Relaxed surfaces of LaSrMnTaO6 (P21)

Miller indices refer to the conventional cell with roughly a = 5.7 Å, b = 5.8 Å, c = 8.1 Å, beta = 90.1°. A slab's termination, or an adsorbate's site, needn't be the most stable one. Unless it was free, the lattice is the bulk crystal's, which may come from another functional.

A (10-1) slab (8 La, 8 Mn, 48 O, 8 Sr and 8 Ta atoms), relaxed in r2SCAN:
80
Lattice="5.7598 0 0 0 9.8801 0 0 0 34.2308" pbc="T T F"
Mn 2.702 4.404 8.327
O 0.816 4.625 8.509
O 1.779 0.358 8.739
Sr 2.732 7.807 8.859
O 3.961 5.589 9.073
O 4.574 0.387 9.24
La 0.234 2.215 9.196
O 0.39 7.422 9.296
O 2.917 2.775 9.402
Ta 0.011 5.723 9.99
Ta 2.959 0.828 10.162
O 5.539 3.847 10.86
O 2.935 8.922 10.985
O 1.235 1.331 11.198
O 1.581 5.912 11.226
Sr 5.706 8.983 11.18
La 3.189 4.092 11.514
O 4.656 6.336 11.577
O 3.966 1.649 11.689
Mn 2.943 7.383 12.431
Mn 0.014 2.398 12.544
O 1.711 3.49 13.33
O 1.122 8.23 13.301
La 0.285 5.713 13.536
Sr 2.692 0.716 13.579
O 4.5 3.792 13.677
O 4.114 8.559 13.764
O 0.141 0.905 14.041
O 2.752 5.917 14.024
Ta 0.013 8.98 14.736
Ta 2.885 4.041 14.886
O 3.029 2.23 15.547
O 5.635 7.078 15.486
O 1.263 4.466 15.888
Sr 5.577 2.424 15.963
La 3.146 7.349 15.984
O 1.601 9.259 15.957
O 3.997 4.803 16.293
O 4.616 9.522 16.311
Mn 2.914 0.747 17.098
Mn 0.034 5.69 17.132
O 1.117 1.634 17.938
O 1.736 6.795 17.92
La 0.266 8.968 18.247
O 4.143 1.971 18.343
Sr 2.697 4.013 18.268
O 4.481 7.058 18.274
O 0.149 4.207 18.683
O 2.755 9.24 18.745
Ta 0.005 2.396 19.344
Ta 2.893 7.337 19.495
O 5.632 0.52 20.207
O 3.021 5.533 20.19
O 1.234 7.758 20.467
O 1.62 2.645 20.553
La 3.164 0.724 20.695
Sr 5.572 5.721 20.652
O 4.591 2.947 20.9
O 4.002 8.087 20.93
Mn 2.894 4.039 21.687
Mn 0.063 8.934 21.8
O 1.086 4.788 22.541
O 1.776 0.101 22.654
La 0.309 2.345 22.717
O 4.461 0.525 23.004
O 4.115 5.106 23.033
Sr 2.826 7.334 23.051
O 0.056 7.395 23.246
O 2.659 2.59 23.37
Ta 0.079 5.609 24.069
Ta 2.891 0.714 24.241
O 0.037 3.662 24.829
O 3.269 8.895 24.934
La 3.114 4.223 25.035
O 1.694 6.05 24.991
O 1.081 0.848 25.158
Sr 5.612 8.511 25.371
O 4.659 6.079 25.491
O 3.696 1.812 25.721
Mn 5.582 2.033 25.904

A (11-2) slab (16 La, 16 Mn, 96 O, 16 Sr and 16 Ta atoms), relaxed in r2SCAN with the first 64 atoms held:
160
Lattice="11.4364 0 0 -0.163 16.1716 0 0 0 27.0702" pbc="T T F"
O 6.457 4.995 11.569
O 6.375 13.081 11.569
Sr 3.641 0.866 11.922
O 1.165 1.138 11.921
O 0.129 4.982 11.897
Sr 3.637 4.975 11.865
Sr 3.56 8.951 11.922
O 1.084 9.224 11.921
O 0.048 13.068 11.897
Sr 3.555 13.06 11.865
Ta 0.689 3.05 12.031
Ta 6.382 3.081 11.961
Mn 0.645 7.123 12.017
Mn 6.328 7.117 11.991
Ta 0.607 11.136 12.031
Ta 6.3 11.167 11.961
Mn 0.563 15.209 12.017
Mn 6.247 15.202 11.991
La 9.135 1.191 12.143
La 9.123 5.289 12.094
La 9.053 9.277 12.143
La 9.042 13.375 12.094
O 6.492 1.135 12.51
O 6.41 9.221 12.51
O 8.103 3.324 13.047
O 8.021 11.41 13.047
O 2.182 3.468 13.2
O 10.282 7.43 13.188
O 2.1 11.554 13.2
O 10.201 15.516 13.188
O 4.663 6.737 13.294
O 4.581 14.823 13.294
O 10.921 2.722 13.535
O 10.839 10.808 13.535
O 7.66 6.66 13.647
O 7.579 14.746 13.647
O 5.348 3.387 13.664
O 5.266 11.472 13.664
O 1.863 6.912 13.772
O 1.782 14.998 13.772
O 3.638 0.983 14.427
O 3.556 9.069 14.427
Sr 0.817 0.963 14.722
Sr 0.736 9.048 14.722
O 8.746 0.97 14.754
Mn 3.509 3.104 14.849
Sr 0.74 4.939 14.78
O 9.701 5.212 14.779
Ta 3.481 7.155 14.818
O 8.665 9.056 14.754
Mn 3.427 11.19 14.849
Sr 0.659 13.025 14.78
O 9.62 13.298 14.779
Ta 3.399 15.24 14.818
Mn 9.262 3.111 14.874
Ta 9.225 7.124 14.888
Mn 9.18 11.197 14.874
Ta 9.143 15.21 14.888
La 6.304 1.277 14.951
La 6.234 5.265 15
La 6.222 9.363 14.951
La 6.152 13.351 15
O 3.591 5.209 15.368
O 3.509 13.294 15.368
O 5.352 2.964 8.116
O 1.648 14.908 8.13
O 7.488 15.011 8.115
O 11.216 3.179 8.246
O 7.469 6.972 8.188
O 1.628 7.06 8.224
O 11.086 11.229 8.236
O 9.342 0.943 8.799
Sr 6.451 1.09 8.844
O 9.299 8.981 8.785
Sr 6.206 4.972 8.982
O 3.686 5.286 9.044
Sr 6.315 9.117 8.973
Mn 3.714 2.975 9.105
O 3.141 9.153 9.098
O 3.681 13.182 9.098
Sr 6.19 13.214 9.093
O 3.104 0.9 9.21
La 0.625 1.255 9.164
Mn 9.375 3.03 9.192
La 0.519 5.09 9.234
Ta 8.991 7.155 9.243
La 0.502 9.296 9.159
Mn 3.512 11.135 9.181
Mn 9.259 11.092 9.178
La 0.381 13.137 9.223
Ta 3.152 15.112 9.248
Ta 8.94 15.274 9.241
Ta 3.23 7.124 9.259
O 9.33 5.181 9.443
O 9.244 13.282 9.505
O 5.005 15.408 10.016
O 10.848 15.368 9.968
O 10.889 7.254 10.053
O 5.025 7.447 10.148
O 1.784 3.341 10.329
O 1.674 11.425 10.332
O 7.604 2.677 10.429
O 7.506 10.762 10.39
O 10.54 2.591 10.856
O 2.364 6.88 10.877
O 8.136 7.366 10.896
O 10.442 10.687 10.857
O 4.71 10.936 10.877
O 2.275 14.87 10.859
O 8.058 15.451 10.886
O 4.746 2.855 10.976
O 1.768 2.845 15.894
O 5.225 7.319 15.853
O 10.77 7.503 15.941
O 1.657 11.029 15.909
O 7.332 11.425 15.915
O 5.074 15.55 15.916
O 10.682 15.628 15.941
O 7.502 3.332 15.977
O 7.999 6.75 16.402
O 4.693 10.712 16.44
O 7.966 14.997 16.44
O 2.436 7.409 16.528
O 2.239 15.517 16.478
O 4.868 2.575 16.566
O 10.368 11.102 16.843
O 10.521 2.917 16.882
O 6.002 13.172 17.437
O 0.604 13.276 17.379
Ta 0.947 3.008 17.537
O 0.83 4.967 17.471
Ta 0.768 11.211 17.514
Ta 6.664 3.134 17.643
O 5.849 4.906 17.622
O 6.696 9.223 17.552
Mn 0.486 15.248 17.593
Sr 9.562 5.191 17.749
Mn 6.209 7.224 17.687
Mn 0.498 7.319 17.692
Sr 9.324 13.198 17.669
Mn 6.148 15.29 17.716
Sr 9.411 0.921 17.788
La 3.579 0.972 17.818
O 6.743 1.171 17.764
La 3.42 5.437 17.794
Ta 6.464 11.183 17.799
O 0.924 1.058 17.922
Sr 9.239 9.1 17.883
La 3.659 13.181 17.937
O 0.845 9.369 17.953
La 3.59 9.383 18.091
O 2.574 3.171 18.576
O 10.465 15.164 18.594
O 8.098 3.396 18.736
O 10.322 7.158 18.694
O 4.427 7.304 18.67
O 8.041 11.391 18.721
O 2.234 11.504 18.712
O 4.334 15.289 18.693
O 5 11.143 18.993

A (110) slab (12 La, 12 Mn, 72 O, 12 Sr and 12 Ta atoms), relaxed in r2SCAN with the first 48 atoms held:
120
Lattice="11.4309 0 0 -0.0039 11.4364 0 0 0 27.768" pbc="T T F"
O 0.743 2.504 11.943
O 6.105 5.225 11.863
O 6.456 8.222 11.943
O 0.388 10.943 11.863
O 3.358 4.864 11.969
O 9.072 10.583 11.969
O 0.263 5.304 12.113
O 5.976 11.022 12.113
Mn 2.042 0.839 12.337
Mn 7.732 0.805 12.343
Ta 4.86 3.66 12.313
Ta 10.645 3.686 12.344
Mn 2.015 6.523 12.343
Mn 7.756 6.558 12.337
Ta 4.927 9.404 12.344
Ta 10.573 9.378 12.313
O 9.556 1.964 12.575
O 6.557 2.603 12.638
O 8.937 4.719 12.631
O 3.839 7.682 12.575
O 0.839 8.321 12.638
O 3.22 10.437 12.631
O 3.686 2.167 12.718
O 9.4 7.885 12.718
Sr 5.006 0.713 14.239
Sr 2.09 3.608 14.172
O 4.973 4.22 14.246
Sr 10.719 6.431 14.239
Sr 7.804 9.326 14.172
O 10.686 9.938 14.246
O 11.016 3.611 14.262
O 5.299 9.329 14.262
O 7.805 0.365 14.445
O 1.5 0.757 14.435
O 2.088 6.083 14.445
O 7.214 6.475 14.435
La 7.582 3.832 14.495
La 1.864 9.55 14.495
La 10.489 0.944 14.551
La 4.771 6.662 14.551
O 8.921 2.406 15.905
O 3.203 8.124 15.905
O 6.174 2.046 16.011
O 9.271 5.404 15.986
O 0.456 7.764 16.011
O 3.554 11.122 15.986
O 3.078 2.485 16.155
O 8.791 8.204 16.155
O 6.77 2.394 7.926
O 3.561 7.789 7.967
O 9.271 0.14 8.2
O 3.361 2.209 8.186
O 9.166 5.105 8.169
O 9.09 8.014 8.193
O 3.262 10.822 8.241
Mn 10.747 3.826 8.347
O 0.771 7.944 8.262
Mn 4.803 9.332 8.309
Mn 10.699 9.321 8.291
Ta 2.067 0.847 8.447
Mn 4.953 3.663 8.359
Ta 7.566 0.817 8.475
Ta 7.898 6.531 8.497
Ta 2.158 6.635 8.458
O 0.511 2.153 8.554
O 0.812 5.172 8.577
O 6.393 7.827 8.709
O 6.344 10.861 8.664
O 3.55 5.204 8.756
O 6.45 5.158 8.813
O 0.578 10.885 8.773
Sr 2.144 3.648 10.096
Sr 10.751 6.524 10.074
Sr 4.778 0.688 10.239
Sr 7.848 9.275 10.166
O 2.333 0.849 10.298
La 10.62 0.925 10.308
O 7.866 1.309 10.254
O 8.272 6.495 10.327
La 4.886 6.632 10.257
O 2.219 7.04 10.302
La 1.904 9.524 10.314
O 5.066 3.132 10.42
O 10.114 3.529 10.376
La 7.639 3.831 10.432
O 10.652 8.968 10.402
O 4.387 9.338 10.406
Ta 7.674 0.819 16.334
Mn 10.564 9.38 16.348
Mn 4.852 9.533 16.343
Ta 2.02 0.854 16.418
Mn 4.849 3.715 16.37
Mn 10.575 3.76 16.387
Ta 1.929 6.572 16.368
Ta 7.713 6.592 16.378
O 6.663 4.85 16.528
O 6.003 7.622 16.609
O 0.321 1.945 16.66
O 3.649 5.53 16.747
O 0.9 10.611 16.654
O 9.349 11.211 16.744
O 6.553 10.747 16.78
O 0.826 5.041 16.874
Sr 4.888 0.723 18.159
Sr 2.485 3.583 18.192
Sr 10.505 6.366 18.161
Sr 8.127 9.325 18.198
O 2.431 0.937 18.299
O 7.732 1.394 18.312
O 7.969 6.549 18.316
O 2.079 7.178 18.317
La 4.424 7.27 18.346
La 7.42 3.738 18.375
O 10.533 8.796 18.423
La 10.276 1.331 18.456
O 5 3.287 18.485
O 9.809 3.706 18.517
O 4.52 9.415 18.504
La 1.115 9.817 18.84
O 11.323 11.362 19.769

A (11-2) slab (16 La, 16 Mn, 96 O, 16 Sr and 16 Ta atoms), relaxed in r2SCAN with the first 64 atoms held:
160
Lattice="11.4364 0 0 -0.163 16.1716 0 0 0 26.8293" pbc="T T F"
O 0.737 5.056 11.569
O 0.655 13.142 11.569
Sr 9.357 0.927 11.922
O 6.882 1.2 11.921
O 5.846 5.044 11.897
Sr 9.353 5.036 11.865
Sr 9.276 9.013 11.922
O 6.8 9.286 11.921
O 5.764 13.13 11.897
Sr 9.271 13.122 11.865
Ta 0.661 3.142 11.961
Ta 6.405 3.112 12.031
Mn 0.608 7.178 11.991
Mn 6.361 7.185 12.017
Ta 0.58 11.228 11.961
Ta 6.324 11.198 12.031
Mn 0.526 15.264 11.991
Mn 6.279 15.271 12.017
La 3.415 1.253 12.143
La 3.403 5.351 12.094
La 3.333 9.339 12.143
La 3.322 13.437 12.094
O 0.771 1.196 12.51
O 0.69 9.282 12.51
O 2.382 3.385 13.047
O 2.301 11.471 13.047
O 7.898 3.529 13.2
O 4.562 7.492 13.188
O 7.817 11.615 13.2
O 4.48 15.578 13.188
O 10.379 6.799 13.294
O 10.298 14.885 13.294
O 5.2 2.784 13.535
O 5.119 10.87 13.535
O 1.94 6.722 13.647
O 1.859 14.808 13.647
O 11.064 3.448 13.664
O 10.982 11.534 13.664
O 7.579 6.973 13.772
O 7.498 15.059 13.772
O 9.354 1.044 14.427
O 9.272 9.13 14.427
Sr 6.533 1.024 14.722
Sr 6.452 9.11 14.722
O 3.026 1.032 14.754
Mn 9.225 3.166 14.849
Sr 6.457 5.001 14.78
O 3.981 5.273 14.779
Ta 9.197 7.216 14.818
O 2.945 9.118 14.754
Mn 9.143 11.252 14.849
Sr 6.375 13.087 14.78
O 3.899 13.359 14.779
Ta 9.115 15.302 14.818
Mn 3.541 3.173 14.874
Ta 3.504 7.185 14.888
Mn 3.46 11.259 14.874
Ta 3.423 15.271 14.888
La 0.584 1.339 14.951
La 0.514 5.327 15
La 0.502 9.424 14.951
La 0.432 13.412 15
O 9.307 5.27 15.368
O 9.226 13.356 15.368
O 11.141 3.039 8.118
O 1.851 6.966 8.138
O 11.06 11.125 8.118
O 1.769 15.052 8.138
O 7.382 7.036 8.214
O 7.3 15.121 8.214
O 5.489 3.217 8.256
O 5.407 11.303 8.256
O 3.62 0.979 8.832
Sr 0.751 1.141 8.848
O 3.538 9.065 8.832
Sr 0.669 9.227 8.848
Sr 0.511 5.057 8.976
Sr 0.429 13.143 8.976
Mn 9.477 3.055 9.083
O 9.418 5.287 9.115
Mn 9.395 11.141 9.083
O 9.337 13.372 9.115
O 8.826 1.053 9.214
La 6.36 1.279 9.164
Mn 3.668 3.079 9.202
La 6.238 5.13 9.231
O 8.745 9.138 9.214
La 6.279 9.365 9.164
Mn 3.586 11.165 9.202
La 6.157 13.216 9.231
Ta 3.295 7.222 9.263
Ta 8.952 7.151 9.292
Ta 8.871 15.237 9.292
Ta 3.214 15.308 9.263
O 3.634 5.237 9.52
O 3.552 13.323 9.52
O 5.197 7.332 10.043
O 5.116 15.418 10.043
O 10.764 7.498 10.125
O 10.683 15.583 10.125
O 7.475 3.409 10.36
O 7.394 11.495 10.36
O 1.89 2.725 10.456
O 1.808 10.811 10.456
O 4.805 2.657 10.886
O 8.083 6.904 10.913
O 2.426 7.409 10.917
O 4.724 10.743 10.886
O 8.002 14.99 10.913
O 2.344 15.495 10.917
O 10.463 2.923 10.997
O 10.381 11.009 10.998
O 7.476 2.931 15.932
O 10.922 7.454 15.891
O 7.394 11.017 15.932
O 10.84 15.54 15.891
O 1.787 3.407 15.995
O 5.022 7.594 15.984
O 1.706 11.493 15.995
O 4.941 15.679 15.984
O 2.26 6.863 16.418
O 2.178 14.949 16.418
O 8.154 7.481 16.528
O 8.073 15.567 16.528
O 10.549 2.714 16.614
O 10.467 10.799 16.614
O 4.797 3.027 16.963
O 4.715 11.113 16.963
O 6.556 5.121 17.505
O 6.474 13.206 17.506
Ta 6.646 3.126 17.572
Ta 0.922 3.203 17.642
O 0.176 5.02 17.611
Ta 6.565 11.212 17.572
Ta 0.84 11.289 17.642
O 0.095 13.106 17.611
O 0.99 1.238 17.721
Mn 0.488 7.258 17.721
O 0.909 9.324 17.721
Mn 0.406 15.344 17.721
Sr 3.765 5.235 17.764
La 9.155 5.418 17.788
Mn 6.16 7.296 17.751
Sr 3.684 13.321 17.764
La 9.073 13.504 17.788
Mn 6.078 15.382 17.751
Sr 3.618 1.006 17.892
La 9.256 1.118 17.868
Sr 3.537 9.092 17.892
La 9.175 9.203 17.868
O 6.718 1.258 18.051
O 6.637 9.344 18.051
O 8.308 3.346 18.614
O 8.227 11.432 18.614
O 4.523 7.184 18.75
O 10.12 7.327 18.695
O 4.442 15.269 18.75
O 10.039 15.413 18.695
O 2.322 3.44 18.784
O 2.241 11.526 18.784

A (112) slab (16 La, 16 Mn, 96 O, 16 Sr and 16 Ta atoms), relaxed in r2SCAN with the first 64 atoms held:
160
Lattice="11.4309 0 0 0.1742 16.1715 0 0 0 26.8684" pbc="T T F"
O 7.976 4.831 11.512
O 8.063 12.916 11.512
O 2.57 0.966 11.9
Sr 5.076 1.057 11.898
O 1.671 4.836 11.904
Sr 5.176 5.033 11.861
O 2.657 9.052 11.9
Sr 5.163 9.142 11.898
O 1.758 12.922 11.904
Sr 5.263 13.119 11.861
Ta 2.199 2.884 11.994
Ta 7.845 2.915 11.969
Mn 2.213 6.934 12.007
Mn 7.902 6.928 11.972
Ta 2.286 10.969 11.994
Ta 7.932 11.001 11.969
Mn 2.3 15.02 12.007
Mn 7.989 15.013 11.972
La 10.567 0.731 12.119
La 10.659 4.719 12.089
La 10.654 8.817 12.119
La 10.746 12.804 12.089
O 7.958 0.976 12.509
O 8.045 9.062 12.509
O 0.492 2.586 13.025
O 0.579 10.672 13.025
O 9.726 6.684 13.13
O 9.813 14.769 13.13
O 6.344 3.247 13.177
O 6.431 11.333 13.177
O 3.857 6.539 13.33
O 3.944 14.625 13.33
O 9.091 3.35 13.538
O 9.178 11.435 13.538
O 3.248 3.099 13.615
O 3.335 11.184 13.615
O 0.913 7.31 13.676
O 1 15.396 13.676
O 6.727 6.615 13.768
O 6.814 14.701 13.768
O 5.073 0.759 14.371
O 5.16 8.845 14.371
Sr 2.274 0.961 14.72
Sr 2.361 9.047 14.72
O 10.199 0.765 14.763
Mn 5 2.856 14.831
O 11.186 4.98 14.759
Sr 2.26 5.071 14.757
Ta 5.03 6.929 14.828
O 10.286 8.85 14.763
Mn 5.087 10.942 14.831
O 11.273 13.066 14.759
Sr 2.347 13.156 14.757
Ta 5.117 15.015 14.828
La 7.757 0.647 14.948
Mn 10.741 2.862 14.866
Ta 10.815 6.898 14.853
La 7.844 8.733 14.948
Mn 10.828 10.948 14.866
Ta 10.902 14.983 14.853
La 7.752 4.745 14.978
La 7.839 12.831 14.978
O 5.143 4.99 15.368
O 5.23 13.076 15.368
O 6.702 7.139 8.092
O 6.789 15.225 8.092
O 2.983 2.913 8.21
O 8.894 3.068 8.153
O 1.124 6.796 8.193
O 3.07 10.999 8.21
O 8.982 11.154 8.153
O 1.212 14.883 8.193
Sr 8.019 1.027 8.842
Sr 8.106 9.113 8.841
O 10.825 0.789 8.879
O 10.913 8.874 8.878
Sr 7.922 4.986 8.975
Sr 8.009 13.071 8.975
La 2.18 0.916 9.101
Mn 4.829 2.942 9.126
Mn 10.543 2.894 9.122
La 2.267 9.002 9.101
Mn 4.915 11.028 9.126
Mn 10.63 10.98 9.122
O 4.632 0.789 9.155
La 2.128 4.764 9.206
O 5.268 5.012 9.166
O 4.719 8.875 9.155
La 2.215 12.85 9.206
O 5.356 13.097 9.166
Ta 5.269 6.987 9.251
Ta 11.002 6.996 9.29
Ta 5.356 15.073 9.251
Ta 11.089 15.082 9.29
O 10.921 5.01 9.515
O 11.009 13.096 9.515
O 3.35 6.735 10.012
O 3.437 14.821 10.012
O 9.171 7.133 10.052
O 9.259 15.218 10.051
O 1.08 2.688 10.294
O 1.167 10.773 10.294
O 6.693 2.531 10.463
O 6.78 10.617 10.463
O 3.769 3.251 10.904
O 6.14 7.135 10.892
O 0.481 7.24 10.897
O 3.856 11.337 10.904
O 6.227 15.221 10.892
O 0.568 15.327 10.896
O 9.591 2.621 11.029
O 9.678 10.707 11.028
O 9.062 6.646 15.808
O 9.15 14.732 15.808
O 1.04 2.629 15.968
O 6.782 2.617 15.955
O 3.48 7.196 15.965
O 1.127 10.715 15.968
O 6.869 10.703 15.955
O 3.567 15.282 15.965
O 6.243 7.363 16.436
O 6.33 15.449 16.436
O 0.47 7.089 16.483
O 0.557 15.175 16.483
O 3.886 2.704 16.797
O 9.426 3.19 16.819
O 3.974 10.789 16.797
O 9.513 11.275 16.819
O 2.283 4.766 17.54
O 7.379 4.82 17.516
O 2.37 12.852 17.538
O 7.466 12.906 17.516
Ta 1.937 2.803 17.571
Ta 7.649 2.814 17.609
Ta 2.025 10.889 17.57
Ta 7.736 10.899 17.609
O 8.077 0.956 17.68
Mn 8.132 6.826 17.75
Mn 2.328 6.931 17.667
O 8.163 9.042 17.681
Mn 8.219 14.912 17.75
Mn 2.415 15.017 17.667
La 4.919 4.839 17.773
Sr 10.874 5.018 17.754
La 5.006 12.925 17.773
Sr 10.961 13.104 17.754
La 4.822 0.693 17.863
Sr 10.62 0.773 17.898
La 4.909 8.778 17.863
Sr 10.706 8.859 17.898
O 2.327 0.938 18.002
O 2.414 9.024 18.002
O 6.097 2.736 18.722
O 0.48 2.911 18.7
O 4.18 6.784 18.664
O 9.785 6.829 18.696
O 6.184 10.822 18.722
O 0.567 10.998 18.7
O 4.267 14.87 18.664
O 9.872 14.915 18.696

A (11-1) slab (12 La, 12 Mn, 72 O, 12 Sr and 12 Ta atoms), relaxed in r2SCAN with the first 46 atoms held:
120
Lattice="9.8801 0 0 -3.3533 14.7968 0 0 0 26.5513" pbc="T T F"
O 6.847 2.633 11.157
O 0.23 10.031 11.157
Sr 5.777 7.333 11.435
Sr -0.84 14.731 11.435
Sr 4.103 3.58 11.501
Sr 7.367 10.978 11.501
O 0.584 7.063 11.848
O 3.847 14.462 11.848
O 2.077 4.799 12.282
O 5.34 12.198 12.282
O 4.54 0.955 12.461
Mn 0.858 3.046 12.518
Ta 2.485 6.714 12.53
O 7.804 8.354 12.461
Mn 4.122 10.444 12.518
Ta 5.748 14.112 12.53
O 9.376 1.312 12.574
O 7.121 4.985 12.607
O 2.759 8.711 12.574
O 0.504 12.384 12.607
O 4.285 6.36 13.166
O -2.331 13.758 13.166
La 7.449 2.524 13.532
La 0.833 9.923 13.532
La -0.833 6.179 13.588
La 2.431 13.577 13.588
O 2.331 2.151 13.798
O 5.595 9.55 13.798
O 4.873 3.369 13.878
O -1.744 10.767 13.878
O -0.23 3.881 14.197
O 3.033 11.28 14.197
Ta 4.132 1.605 14.279
Mn 5.758 5.298 14.312
O 1.744 6.696 14.339
Ta 7.395 9.003 14.279
Mn -0.858 12.697 14.312
O 5.007 14.094 14.339
O 6.033 1.012 14.766
O 6.847 7.117 14.772
O -0.584 8.411 14.766
O 0.23 14.515 14.772
Sr 2.513 4.418 15.05
Sr 5.777 11.817 15.05
Sr 0.84 0.666 15.116
Sr 4.103 8.064 15.116
Sr 6.076 2.325 8.02
Sr -0.541 9.723 8.02
O 0.674 3.15 8.581
O 3.937 10.548 8.58
O 1.671 0.525 8.788
O 4.934 7.923 8.788
O 7.71 3.694 8.9
O 1.093 11.092 8.9
O 7.211 0.506 9.015
O 2.986 4.328 9.014
O 0.594 7.905 9.015
O 6.249 11.727 9.014
Ta 2.309 2.326 9.078
Mn 4.146 5.983 9.07
Ta 5.572 9.724 9.078
Mn -2.47 13.382 9.07
O 4.224 1.895 9.347
O 7.488 9.293 9.347
La 0.802 5.457 9.837
La 4.065 12.855 9.837
La 9.006 1.739 9.945
La 2.389 9.137 9.945
O 5.588 5.151 10.237
O -1.028 12.549 10.237
O 8.224 6.257 10.282
O 1.607 13.656 10.282
Ta 7.414 4.555 10.583
O 3.015 6.791 10.583
Ta 0.797 11.954 10.583
O 6.279 14.189 10.583
Mn 5.783 0.763 10.68
Mn -0.834 8.162 10.68
O 1.928 2.279 10.89
O 5.192 9.678 10.89
O -0.565 3.938 11.153
O 2.699 11.337 11.153
O 7.182 4.238 15.557
O 0.566 11.637 15.557
O 8.502 1.929 15.91
O 4.44 5.605 15.945
O 1.885 9.327 15.91
O -2.176 13.004 15.945
O -0.303 5.755 16.095
O 2.96 13.153 16.095
Mn 7.491 0.13 16.235
O 3.896 2.15 16.238
Ta -0.773 3.748 16.152
Mn 0.874 7.529 16.235
O 7.16 9.548 16.238
Ta 2.49 11.147 16.152
O 1.03 3.271 16.721
O 4.294 10.669 16.721
La 7.516 6.638 17.114
La 0.899 14.037 17.114
La 6.009 2.901 17.245
La -0.608 10.299 17.245
O 2.419 6.754 17.571
O 5.682 14.153 17.571
O 1.902 0.317 17.681
Mn 2.506 2.31 17.689
Ta 4.185 5.94 17.736
O 5.166 7.716 17.681
Mn 5.77 9.709 17.689
Ta -2.431 13.339 17.736
O 6.005 0.649 17.806
O -0.611 8.048 17.806
O 8.525 4.205 17.918
O 1.909 11.603 17.918
O 3.218 4.245 18.253
O 5.834 5.129 18.311
O 6.482 11.643 18.252
O -0.783 12.527 18.311
Sr 0.883 5.2 18.453
Sr 4.146 12.598 18.453
